Relaxed surfaces of FeBe2 (Fd-3m)

Miller indices refer to the conventional cell with roughly a = 5.9 Å. A slab's termination, or an adsorbate's site, needn't be the most stable one. Unless it was free, the lattice is the bulk crystal's, which may come from another functional.

A (111) slab (12 Be and 6 Fe atoms, net moment 13.5 μB), relaxed in r2SCAN with the first 6 atoms held:
18
Lattice="4.1872 0 0 -2.0936 3.6262 0 0 0 23.1145" pbc="T T F"
Be 0 1.209 10.489
Be 2.094 1.209 10.489
Be 1.047 3.022 10.489
Fe -1.047 3.022 11.771
Be 3.14 0.604 12.198
Fe 1.047 1.813 12.626
Be 1.047 0.583 7.162
Be -0.019 2.428 7.162
Be 2.112 2.428 7.162
Fe 3.14 0.604 8.319
Be 1.047 1.813 8.782
Fe -1.047 3.022 9.214
Be -1.047 1.819 13.907
Be -2.089 3.623 13.907
Be -0.005 3.623 13.907
Fe 1.047 1.813 15.135
Be -1.047 3.022 15.761
Fe 3.14 0.604 15.961

A (110) slab (20 Be and 10 Fe atoms, net moment 21.9 μB), relaxed in r2SCAN with the first 12 atoms held:
30
Lattice="4.1872 0 0 0 5.9216 0 0 0 23.5613" pbc="T T F"
Fe 1.047 0.74 10.21
Be 0 2.961 10.21
Be 2.094 2.961 10.21
Fe 3.14 5.181 10.21
Be 3.14 1.48 11.257
Be 1.047 4.441 11.257
Be 0 0 12.304
Be 2.094 0 12.304
Fe 1.047 2.221 12.304
Fe 3.14 3.701 12.304
Be 3.14 1.48 13.351
Be 1.047 4.441 13.351
Be 3.14 1.869 7.139
Be 1.047 4.052 7.139
Be 0 0 7.994
Be 2.094 0 7.994
Fe 1.047 2.168 8.217
Fe 3.14 3.754 8.217
Be 3.14 1.435 9.15
Be 1.047 4.487 9.15
Fe 1.047 0.747 14.4
Be 0 2.961 14.351
Be 2.094 2.961 14.351
Fe 3.14 5.175 14.4
Be 3.14 1.509 15.5
Be 1.047 4.412 15.5
Fe 1.047 2.191 16.363
Fe 3.14 3.731 16.363
Be 0 0 16.469
Be 2.094 0 16.469

A (311) slab (48 Be and 24 Fe atoms, net moment 54.2 μB), relaxed in r2SCAN:
72
Lattice="7.2525 0 0 2.4175 8.0179 0 0 0 24.8526" pbc="T T F"
Be 4.31 4.164 7.167
Fe 6.648 1.282 7.82
Fe 7.818 5.297 7.821
Be 6.072 3.636 7.924
Be 3.052 5.616 7.946
Be 7.021 7.725 7.92
Be 1.95 1.577 8.005
Be 2.47 3.65 7.953
Be 3.752 7.635 7.998
Fe 4.29 2.061 8.281
Fe 5.442 5.942 8.278
Be 7.889 3.086 8.832
Be 9.049 7.111 8.761
Fe 3.013 0.182 9.534
Fe 4.239 4.189 9.584
Be 5.423 0.543 9.741
Be 2.433 2.567 9.742
Be 3.613 6.544 9.735
Be 7.238 6.576 9.745
Be 6.059 2.561 9.767
Be 6.653 4.541 9.767
Fe 0.606 0.907 9.929
Fe 1.803 4.928 9.94
Be 4.233 2.002 10.668
Be 5.438 6.016 10.668
Fe 7.861 3.098 11.321
Fe 9.06 7.105 11.308
Be 6.05 1.45 11.537
Be 2.41 1.456 11.524
Be 3.013 3.465 11.542
Be 3.617 5.473 11.544
Be 7.255 5.471 11.544
Be 4.224 7.474 11.525
Fe 5.445 3.827 11.77
Fe 6.653 7.833 11.762
Be 0.605 0.91 12.425
Be 1.813 4.921 12.428
Fe 4.225 2.004 13.083
Fe 5.435 6.016 13.091
Be 2.415 0.36 13.309
Be 6.053 0.358 13.309
Be 6.657 2.366 13.31
Be 3.62 4.381 13.315
Be 7.26 4.375 13.329
Be 7.864 6.375 13.327
Fe 1.809 2.733 13.532
Fe 3.028 6.744 13.544
Be 5.437 3.829 14.185
Be 6.65 7.833 14.185
Fe 0.614 0.903 14.913
Fe 1.812 4.924 14.924
Be 3.017 1.29 15.086
Be 3.611 3.27 15.085
Be 7.237 3.264 15.111
Be 4.247 5.289 15.111
Be 4.849 7.273 15.108
Be 8.475 7.305 15.118
Fe 5.431 1.642 15.269
Fe 6.657 5.649 15.319
Be 1.781 2.746 16.021
Be 3.039 6.738 16.092
Fe 5.38 3.771 16.571
Fe 6.645 7.908 16.575
Be 7.72 4.254 16.847
Be 6.618 0.215 16.907
Be 3.598 2.195 16.929
Be 7.2 2.181 16.9
Be 5.066 6.125 16.933
Be 8.336 6.215 16.855
Fe 1.852 0.535 17.032
Fe 3.022 4.549 17.032
Be 5.36 1.667 17.686

A (331) slab (32 Be and 16 Fe atoms, net moment 35.5 μB), relaxed in r2SCAN with the first 17 atoms held:
48
Lattice="4.1872 0 0 2.0936 9.1259 0 0 0 25.0081" pbc="T T F"
Fe 3.14 6.004 10.636
Be 2.094 3.842 11.146
Be 4.187 3.842 11.146
Be 3.14 8.405 11.146
Fe 1.047 1.681 11.655
Be 5.234 5.524 11.825
Fe 3.14 0.24 11.995
Be 3.14 2.642 12.504
Be 2.094 7.205 12.504
Be 4.187 7.205 12.504
Fe 3.14 5.043 13.014
Be 3.14 8.886 13.183
Fe 1.047 3.602 13.353
Be 2.094 1.441 13.863
Be 4.187 1.441 13.863
Be 5.234 6.004 13.863
Fe 5.234 8.405 14.372
Be 2.072 2.831 7.161
Be 4.208 2.831 7.161
Fe 1.047 0.764 7.705
Be 1.047 4.518 7.782
Fe 5.234 8.402 8.041
Be 3.14 1.625 8.385
Be 2.094 6.26 8.462
Be 4.187 6.26 8.462
Fe 3.14 4.094 8.87
Be 3.14 7.926 9.067
Fe 1.047 2.63 9.303
Be 2.092 0.49 9.831
Be 4.189 0.49 9.831
Be 5.234 5.045 9.783
Fe 5.234 7.46 10.31
Be 3.14 2.181 10.451
Be 3.14 3.113 14.546
Fe 3.14 6.972 14.727
Be 1.047 0.209 15.247
Be 2.097 4.791 15.219
Be 4.184 4.791 15.219
Fe 1.047 2.672 15.657
Be 5.234 6.545 15.875
Fe 3.14 1.193 16.004
Be 3.14 3.462 16.699
Be 2.09 8.208 16.674
Be 4.191 8.208 16.674
Fe 3.14 5.962 16.998
Be 1.047 1.077 17.119
Fe 1.047 4.515 17.341
Be 5.234 6.672 17.909

A (211) slab (36 Be and 18 Fe atoms, net moment 39.9 μB), relaxed in r2SCAN with the first 24 atoms held:
54
Lattice="4.1872 0 0 0 10.2566 0 0 0 24.4144" pbc="T T F"
Be 1.047 3.419 10.092
Fe 1.047 7.265 10.092
Be 3.14 8.547 10.092
Fe 1.047 9.829 10.092
Be 0 1.709 10.696
Be 2.094 1.709 10.696
Be 3.14 0 11.301
Fe 3.14 3.846 11.301
Be 1.047 5.128 11.301
Fe 3.14 6.41 11.301
Be 0 8.547 11.905
Be 2.094 8.547 11.905
Fe 1.047 0.427 12.509
Be 3.14 1.709 12.509
Fe 1.047 2.992 12.509
Be 1.047 6.838 12.509
Be 0 5.128 13.114
Be 2.094 5.128 13.114
Be 3.14 3.419 13.718
Fe 3.14 7.265 13.718
Be 1.047 8.547 13.718
Fe 3.14 9.829 13.718
Be 0 1.709 14.322
Be 2.094 1.709 14.322
Be 2.095 1.885 7.204
Be 4.186 1.885 7.204
Be 3.14 4.961 7.612
Be 1.047 0.048 7.683
Fe 1.047 3.888 7.809
Fe 1.047 6.372 7.788
Be 0.03 8.582 8.297
Be 2.063 8.582 8.297
Fe 3.14 0.438 8.786
Be 3.14 6.837 8.832
Be 1.047 1.698 8.923
Fe 3.14 2.992 8.907
Be 2.106 5.123 9.504
Be 4.174 5.123 9.504
Be 1.047 0.006 14.889
Fe 1.047 3.823 14.926
Be 3.14 5.124 14.963
Fe 1.047 6.416 14.956
Be 2.105 8.549 15.505
Be 4.176 8.549 15.505
Fe 3.14 0.419 16.069
Fe 3.14 2.987 16.127
Be 1.047 1.65 16.198
Be 3.14 6.835 16.184
Be 0.024 5.096 16.76
Be 2.07 5.096 16.76
Be 1.047 3.362 17.247
Fe 1.047 7.343 17.239
Fe 1.047 9.789 17.234
Be 3.14 8.679 17.393

A (210) slab (64 Be and 32 Fe atoms, net moment 71.9 μB), relaxed in r2SCAN:
96
Lattice="7.2525 0 0 -2.4175 10.8114 0 0 0 24.7329" pbc="T T F"
Be 6.692 0.249 7.168
Be 0.417 10.78 7.168
Fe -0.011 4.049 7.547
Fe 2.436 9.502 7.503
Be 4.814 1.084 7.651
Be 5.017 9.258 7.707
Be 2.43 4.041 7.808
Be 0.054 6.457 7.775
Fe 4.794 3.496 8.192
Fe 0.051 8.832 8.184
Be 2.99 1.907 8.302
Be 1.826 7.285 8.34
Be 6.593 1.919 8.368
Be 5.481 7.292 8.392
Fe 1.198 0.266 8.739
Fe 3.652 5.681 8.804
Be 6 5.406 9.021
Be 3.655 8.112 9.018
Be 3.611 0.041 9.066
Be 1.209 2.704 9.061
Fe 1.201 5.15 9.357
Fe 3.623 10.542 9.368
Be 3.014 3.487 9.728
Be -1.801 8.908 9.714
Be 1.828 8.913 9.734
Be -0.611 3.503 9.763
Fe 4.818 1.894 10.05
Fe 0.009 7.28 10.07
Be 0 1.611 10.362
Be 4.834 4.336 10.422
Be 2.428 7.021 10.363
Be 0.002 9.739 10.4
Fe 2.404 1.359 10.699
Fe 4.839 6.76 10.709
Be -0.602 5.145 11.041
Be -1.818 10.538 11.04
Be 1.813 10.545 11.049
Be 3.012 5.126 11.065
Fe 1.205 3.511 11.378
Fe 3.632 8.923 11.368
Be 6.038 0.542 11.703
Be 3.62 3.242 11.715
Be 1.212 5.941 11.704
Be -1.21 8.646 11.709
Fe 6.045 2.968 12.026
Fe 1.218 8.375 12.033
Be 0.603 1.349 12.362
Be 4.225 1.352 12.361
Be -0.599 6.756 12.372
Be 3.024 6.759 12.371
Fe 4.834 5.141 12.707
Fe -0.01 10.545 12.7
Be 2.414 2.167 13.029
Be 0.006 4.866 13.017
Be 4.84 7.567 13.03
Be 2.419 10.274 13.024
Fe 2.421 4.597 13.355
Fe 4.829 9.997 13.365
Be 0.614 2.983 13.667
Be 4.228 2.964 13.692
Be -0.604 8.375 13.684
Be 3.027 8.382 13.693
Fe 6.04 1.349 14.024
Fe 1.222 6.749 14.034
Be 6.045 3.773 14.311
Be 1.207 9.18 14.333
Be 1.198 1.088 14.37
Be 3.626 6.498 14.371
Fe 3.617 0.829 14.663
Fe -1.191 6.215 14.683
Be 0.613 4.621 15.005
Be 4.237 4.606 14.97
Be -0.619 10.007 14.999
Be 3.009 10.012 15.019
Fe 2.426 2.959 15.376
Fe 4.838 8.378 15.365
Be 4.879 2.703 15.712
Be 2.418 5.404 15.672
Be 0.015 8.067 15.667
Be 4.806 10.808 15.715
Fe -0.026 2.427 15.929
Fe 2.429 7.843 15.994
Be 5.398 0.816 16.341
Be 1.8 0.824 16.393
Be 0.636 6.202 16.43
Be 4.286 6.19 16.365
Fe 6.085 4.613 16.541
Fe 1.158 10.088 16.549
Be 1.196 4.068 16.925
Be 3.572 1.652 16.958
Be 3.444 9.662 17.026
Be -1.187 7.025 17.082
Fe 3.638 4.06 17.186
Fe -1.227 9.418 17.23
Be 4.187 7.86 17.564
Be 0.792 8.14 17.565
